Relaxed surfaces of Hf2CoSi2 (C2/m)

Miller indices refer to the conventional cell with roughly a = 9.8 Å, b = 3.9 Å, c = 9.3 Å, beta = 118.5°. A slab's termination, or an adsorbate's site, needn't be the most stable one. Unless it was free, the lattice is the bulk crystal's, which may come from another functional.

A (20-1) slab (12 Co, 24 Hf and 24 Si atoms), relaxed in r2SCAN:
60
Lattice="3.8819 0 0 0 16.3934 0 0 0 27.8887" pbc="T T F"
Si 1.941 0.603 7.554
Si 0 8.799 7.554
Hf 1.941 6.899 7.665
Hf 0 15.095 7.665
Hf 1.941 3.24 7.971
Hf 0 11.437 7.971
Si 0 5.128 8.35
Si 1.941 13.324 8.35
Co 0 1.149 8.661
Co 1.941 9.345 8.661
Co 0 7.261 9.406
Co 1.941 15.458 9.406
Si 0 3.237 9.872
Si 1.941 11.434 9.872
Hf 1.941 5.099 10.436
Si 1.941 7.816 10.442
Hf 0 13.296 10.436
Si 0 16.012 10.442
Hf 1.941 1.615 10.678
Hf 0 9.812 10.678
Hf 0 7.037 12.33
Hf 1.941 15.233 12.33
Si 0 0.869 12.574
Hf 0 3.567 12.618
Si 1.941 9.065 12.574
Hf 1.941 11.763 12.618
Si 1.941 5.442 13.222
Si 0 13.638 13.222
Co 1.941 1.383 13.579
Co 0 9.58 13.579
Co 1.941 7.541 14.31
Co 0 15.738 14.31
Si 1.941 3.483 14.666
Si 0 11.679 14.666
Hf 0 5.358 15.271
Si 0 8.056 15.315
Hf 1.941 13.554 15.271
Si 1.941 16.252 15.315
Hf 0 1.888 15.559
Hf 1.941 10.084 15.559
Hf 1.941 7.309 17.211
Hf 0 15.506 17.211
Si 1.941 1.109 17.446
Si 0 9.305 17.446
Hf 1.941 3.825 17.452
Hf 0 12.022 17.452
Si 0 5.687 18.016
Si 1.941 13.884 18.016
Co 0 1.663 18.482
Co 1.941 9.86 18.482
Co 0 7.775 19.227
Co 1.941 15.972 19.227
Si 0 3.796 19.538
Si 1.941 11.993 19.538
Hf 1.941 5.684 19.918
Hf 0 13.881 19.918
Hf 1.941 2.026 20.224
Hf 0 10.222 20.224
Si 0 0.125 20.335
Si 1.941 8.322 20.335

A (001) slab (8 Co, 16 Hf and 16 Si atoms), relaxed in r2SCAN with the first 16 atoms held:
40
Lattice="3.8819 0 0 0 9.7081 0 0 0 29.728" pbc="T T F"
Si 1.941 0.722 12.02
Si 0 5.576 12.02
Hf 0 2.773 12.214
Hf 1.941 7.627 12.214
Hf 0 0.033 13.848
Hf 1.941 4.887 13.848
Si 1.941 2.084 14.042
Si 0 6.938 14.042
Hf 0 2.869 15.686
Hf 1.941 7.723 15.686
Co 1.941 0.874 16.079
Co 0 5.728 16.079
Si 1.941 4.714 16.552
Si 0 9.568 16.552
Si 1.941 2.537 17.696
Si 0 7.391 17.696
Hf 1.941 3.067 7.61
Hf 0 7.921 7.61
Si 1.941 0.21 8.061
Co 0 1.265 8.13
Si 0 5.064 8.061
Co 1.941 6.119 8.13
Si 0 2.967 9.542
Si 1.941 7.821 9.542
Co 1.941 1.922 9.971
Co 0 6.776 9.971
Hf 1.941 4.807 10.345
Hf 0 9.661 10.345
Co 0 1.51 18.149
Co 1.941 6.364 18.149
Hf 0 4.388 18.58
Hf 1.941 9.242 18.58
Si 0 0.339 20.217
Si 1.941 5.193 20.217
Hf 1.941 2.384 20.413
Hf 0 7.238 20.413
Hf 0 4.48 21.941
Hf 1.941 9.334 21.941
Si 0 1.608 22.269
Si 1.941 6.462 22.269

A (10-1) slab (8 Co, 16 Hf and 16 Si atoms, net moment 0.4 μB), relaxed in r2SCAN:
40
Lattice="3.8819 0 0 0 9.7326 0 0 0 30.0767" pbc="T T F"
Hf 0 0.864 7.591
Si 0 5.347 7.81
Si 1.941 8.763 8.016
Co 0 7.649 8.147
Hf 1.941 3.474 8.288
Si 1.941 1.074 9.478
Hf 1.941 6.353 9.544
Si 0 4.41 10.039
Co 0 2.022 10.077
Hf 0 8.932 10.314
Hf 1.941 3.438 11.588
Co 1.941 0.599 11.749
Si 1.941 7.973 11.887
Hf 0 6.056 12.31
Si 0 1.55 12.376
Si 0 3.696 13.597
Hf 0 8.917 13.722
Si 1.941 6.998 14.114
Co 1.941 4.643 14.224
Hf 1.941 1.826 14.401
Hf 0 6.05 15.676
Co 0 3.232 15.853
Si 0 0.877 15.963
Hf 1.941 8.691 16.355
Si 1.941 4.18 16.48
Si 1.941 6.325 17.701
Hf 1.941 1.82 17.767
Si 0 9.635 18.19
Co 0 7.277 18.327
Hf 0 4.437 18.489
Hf 1.941 8.676 19.763
Si 1.941 3.466 20.038
Co 1.941 5.854 20
Hf 0 1.523 20.533
Si 0 6.802 20.599
Hf 0 4.401 21.789
Co 1.941 0.226 21.93
Si 0 8.845 22.061
Si 1.941 2.528 22.266
Hf 1.941 7.012 22.486

A (11-2) slab (16 Co, 32 Hf and 32 Si atoms, net moment 2.7 μB), relaxed in r2SCAN:
80
Lattice="10.4782 0 0 3.4385 9.8738 0 0 0 26.954" pbc="T T F"
Si 9.23 3.641 7.503
Si 7.421 2.134 7.616
Hf 5.205 0.239 8.145
Hf 6.866 5.036 8.109
Si 5.14 7.227 8.196
Si 3.426 2.301 8.256
Co 5.713 2.655 9.046
Hf 11.471 3.22 9.012
Co 9.467 5.377 8.968
Co 7.437 7.603 8.978
Hf 1.985 0.006 9.104
Co 7.727 0.386 9.074
Hf 3.73 4.945 9.137
Hf 13.138 8.197 9.081
Si 9.947 0.995 9.451
Si 11.676 5.923 9.518
Hf 10.006 7.985 10.025
Hf 8.349 3.076 10.118
Si 6.157 0.889 10.535
Si 5.908 4.349 10.542
Si 7.893 5.851 10.458
Si 7.602 9.283 10.497
Hf 5.417 7.107 10.933
Hf 3.674 2.152 10.956
Si 2.076 4.276 11.256
Si 3.809 9.225 11.256
Hf 8.362 0.252 11.918
Hf 10.075 5.192 11.922
Co 8.042 7.513 11.932
Hf 10.997 2.043 12.006
Co 6.326 2.581 11.962
Co 4.288 4.656 12.048
Hf 12.743 6.977 11.996
Co 6.015 9.587 12.033
Si 8.516 2.976 12.741
Si 10.239 7.927 12.696
Hf 5.181 0.14 13.047
Hf 6.921 5.094 13.046
Si 2.716 1.429 13.477
Si 4.713 2.874 13.482
Si 4.457 6.378 13.472
Si 6.454 7.824 13.477
Hf 2.249 4.158 13.908
Hf 3.989 9.112 13.907
Si 11.133 6.276 14.213
Si 9.41 1.326 14.258
Co 4.882 4.596 14.906
Hf 8.652 7.21 14.948
Co 6.593 9.539 14.921
Co 1.128 1.739 15.022
Hf 6.905 2.275 14.958
Hf 9.573 4.06 15.032
Co 2.844 6.671 14.992
Hf 11.286 9.001 15.036
Si 5.361 0.027 15.698
Si 7.094 4.976 15.698
Hf 3.753 2.145 16.021
Hf 5.495 7.1 15.998
Si 3.262 4.903 16.412
Si 3.013 8.363 16.419
Si 1.277 3.401 16.496
Si 5.006 9.843 16.457
Hf 11.299 6.176 16.836
Hf 9.642 1.268 16.929
Si 7.972 3.329 17.436
Si 9.701 8.257 17.503
Hf 5.44 4.308 17.817
Hf 6.51 1.055 17.873
Hf 8.177 6.033 17.942
Co 3.457 6.597 17.908
Co 11.921 8.867 17.88
Hf 7.185 9.247 17.85
Co 1.733 1.649 17.976
Co 10.181 3.875 17.986
Si 5.744 6.951 18.698
Si 4.03 2.025 18.758
Hf 2.304 4.216 18.845
Hf 3.965 9.014 18.809
Si 12.227 7.118 19.338
Si 10.418 5.612 19.451
